Relaxed structures: Y2C3N6

In Y2C3N6, one Y atom in 6 was replaced by Mn, Ru or Ag. All runs used one cell of 33 atoms, in which the atoms and the lattice relaxed.

Mn substituting for Y in Y2C3N6 (C2/m), 1 in 6, spin-polarized, relaxed in r2SCAN (doubtful: the result may have an error that comes from the set-up or the analysis):
33
Lattice="-0.6481 3.7528 5.19 7.1821 -1.866 -0.2024 0.6376 7.3975 -5.1139" pbc="T T T"
C 7.648 5.624 -5.206
N 0.547 7.462 -3.769
N 3.12 5.594 -3.633
Y 5.577 5.543 -3.033
Y 2.228 3.634 -2.253
Y 2.171 7.508 -2.232
N 4.673 3.667 -1.8
N 4.641 7.398 -1.787
N 7.162 5.558 -1.283
N 7.19 1.803 -1.185
N 2.341 1.724 -0.884
N 2.265 9.512 -0.887
N 2.368 5.542 -0.799
C 4.675 -0.011 -0.643
C 4.819 3.696 -0.569
C 4.746 7.405 -0.554
C 7.156 5.568 -0.07
C 0.136 3.661 0.231
C 2.438 1.795 0.314
C 2.349 9.444 0.325
C 2.436 5.507 0.404
N 4.828 0.025 0.544
N 4.918 3.724 0.631
N 4.786 7.405 0.654
N -0.04 7.435 1.361
N 0.218 3.658 1.467
N 2.584 1.878 1.551
N 2.552 5.473 1.64
Y 5.009 1.848 2.093
Y 5.01 5.578 2.181
Mn 1.914 3.688 2.64
N 3.868 3.714 3.309
N 6.232 2.017 3.91

Mn substituting for Y in Y2C3N6 (C2/m), 1 in 6, spin-polarized, relaxed in PBEsol (doubtful: the result may have an error that comes from the set-up or the analysis):
33
Lattice="-0.6177 3.7206 5.1805 7.0974 -1.8506 -0.17 0.6044 7.3247 -5.0982" pbc="T T T"
C 7.535 5.573 -5.167
N 0.538 7.399 -3.758
N 3.065 5.54 -3.6
Y 5.495 5.489 -3.005
Y 2.185 3.596 -2.232
Y 2.131 7.437 -2.209
N 4.6 3.631 -1.785
N 4.568 7.326 -1.768
N 7.059 5.504 -1.259
N 7.088 1.783 -1.16
N 2.305 1.713 -0.86
N 2.22 9.444 -0.873
N 2.327 5.49 -0.775
C 4.611 -0.017 -0.627
C 4.761 3.662 -0.55
C 4.687 7.333 -0.53
C 7.069 5.512 -0.04
C 0.144 3.621 0.228
C 2.413 1.782 0.343
C 2.315 9.368 0.344
C 2.405 5.446 0.433
N 4.774 0.024 0.566
N 4.876 3.693 0.655
N 4.738 7.331 0.683
N -0.024 7.361 1.364
N 0.254 3.615 1.466
N 2.569 1.868 1.586
N 2.528 5.401 1.676
Y 4.961 1.832 2.106
Y 4.955 5.521 2.207
Mn 1.907 3.633 2.64
N 3.824 3.674 3.311
N 6.162 2.003 3.92

Ru substituting for Y in Y2C3N6 (C2/m), 1 in 6, spin-polarized, relaxed in r2SCAN (doubtful: the result may have an error that comes from the set-up or the analysis):
33
Lattice="-0.637 3.6748 5.155 7.2397 -1.8329 -0.1763 0.641 7.3322 -5.1433" pbc="T T T"
C 7.692 5.523 -5.189
N 0.548 7.363 -3.778
N 3.142 5.556 -3.695
Y 5.635 5.503 -3.034
Y 2.224 3.539 -2.251
Y 2.176 7.448 -2.272
N 4.682 3.643 -1.81
N 4.629 7.342 -1.826
N 7.23 5.54 -1.293
N 7.285 1.764 -1.183
N 2.335 9.455 -0.98
N 2.349 1.534 -0.936
N 2.389 5.48 -0.834
C 4.776 0.02 -0.601
C 4.856 3.67 -0.582
C 4.76 7.328 -0.595
C -0.006 7.365 0.096
C 0.131 3.625 0.219
C 2.402 9.378 0.242
C 2.423 1.732 0.259
C 2.471 5.407 0.365
N 4.896 0.025 0.591
N 4.981 3.696 0.613
N 4.83 7.306 0.611
N -0.011 7.348 1.324
N 0.176 3.67 1.45
N 2.569 1.949 1.477
N 2.602 5.359 1.601
Y 5.064 1.845 2.094
Y 5.094 5.509 2.168
Ru 1.954 3.646 2.729
N 3.985 3.682 3.318
N 6.27 1.865 3.925

Ru substituting for Y in Y2C3N6 (C2/m), 1 in 6, spin-polarized, relaxed in PBEsol (doubtful: the result may have an error that comes from the set-up or the analysis):
33
Lattice="-0.6204 3.6189 5.1376 7.1721 -1.8043 -0.1612 0.6321 7.249 -5.1451" pbc="T T T"
C 7.596 5.458 -5.167
N 0.538 7.275 -3.767
N 3.108 5.486 -3.684
Y 5.57 5.442 -3.023
Y 2.153 7.372 -2.274
Y 2.208 3.491 -2.25
N 4.628 3.597 -1.81
N 4.569 7.272 -1.84
N 7.153 5.488 -1.293
N 7.219 1.742 -1.158
N 2.314 1.447 -0.959
N 2.314 9.377 -0.996
N 2.365 5.424 -0.855
C 4.743 0.017 -0.59
C 4.822 3.627 -0.579
C 4.716 7.246 -0.603
C -0.003 7.278 0.087
C 2.392 1.7 0.235
C 0.146 3.574 0.235
C 2.385 9.276 0.23
C 2.467 5.346 0.35
N 4.857 0.02 0.609
N 4.967 3.654 0.619
N 4.799 7.208 0.606
N 0.007 7.252 1.319
N 2.535 1.969 1.452
N 0.207 3.623 1.472
N 2.612 5.287 1.589
Y 5.017 1.825 2.091
Y 5.065 5.437 2.171
Ru 1.967 3.597 2.704
N 3.965 3.633 3.306
N 6.175 1.829 3.93

Ag substituting for Y in Y2C3N6 (C2/m), 1 in 6, spin-polarized, relaxed in r2SCAN (doubtful: the result may have an error that comes from the set-up or the analysis):
33
Lattice="-0.599 3.7684 5.2197 7.1595 -1.8669 -0.1412 0.6379 7.5795 -5.2465" pbc="T T T"
C 7.658 5.789 -5.297
N 0.558 7.657 -3.92
N 3.127 5.721 -3.561
Y 5.551 5.694 -3.054
Y 2.228 3.786 -2.325
Y 2.201 7.614 -2.298
N 4.701 3.783 -1.792
N 4.704 7.593 -1.81
N 7.182 1.88 -1.276
N 7.148 5.665 -1.334
N 2.304 1.936 -0.869
N 2.363 5.669 -0.858
N 2.358 9.372 -0.784
C 4.668 0.016 -0.588
C 4.8 3.784 -0.558
C 4.819 7.595 -0.576
C 7.159 5.679 -0.117
C 0.064 3.745 0.087
C 2.428 1.844 0.321
C 2.488 5.751 0.343
C 2.42 9.436 0.411
N 4.768 0.015 0.614
N 4.854 3.784 0.65
N 4.888 7.592 0.631
N 0.056 3.75 1.318
N 0.003 7.558 1.251
N 2.596 1.761 1.557
N 2.658 5.837 1.561
Y 4.993 1.887 2.145
Y 5.012 5.7 2.138
Ag 1.906 3.739 2.551
N 3.995 3.791 3.39
N 6.313 1.986 3.974

Ag substituting for Y in Y2C3N6 (C2/m), 1 in 6, spin-polarized, relaxed in PBEsol (doubtful: the result may have an error that comes from the set-up or the analysis):
33
Lattice="-0.5845 3.7478 5.2162 7.067 -1.8584 -0.1306 0.6137 7.5119 -5.225" pbc="T T T"
C 7.527 5.741 -5.263
N 0.539 7.592 -3.891
N 3.082 5.668 -3.536
Y 5.473 5.637 -3.039
Y 2.198 3.753 -2.305
Y 2.154 7.555 -2.288
N 4.633 3.741 -1.787
N 4.623 7.517 -1.802
N 7.079 1.867 -1.251
N 7.037 5.61 -1.31
N 2.278 1.925 -0.857
N 2.323 5.622 -0.842
N 2.304 9.299 -0.774
C 4.578 0.008 -0.59
C 4.741 7.52 -0.562
C 4.744 3.748 -0.546
C 7.063 5.631 -0.089
C 0.083 3.718 0.105
C 2.401 1.836 0.338
C 2.449 5.694 0.363
C 2.379 9.364 0.427
N 4.7 0.016 0.614
N 4.811 3.754 0.666
N 4.807 7.513 0.651
N 0.1 3.716 1.343
N 0.015 7.505 1.276
N 2.567 1.76 1.583
N 2.616 5.764 1.593
Y 4.937 1.866 2.157
Y 4.957 5.654 2.159
Ag 1.911 3.725 2.512
N 3.911 3.758 3.375
N 6.199 1.996 3.98
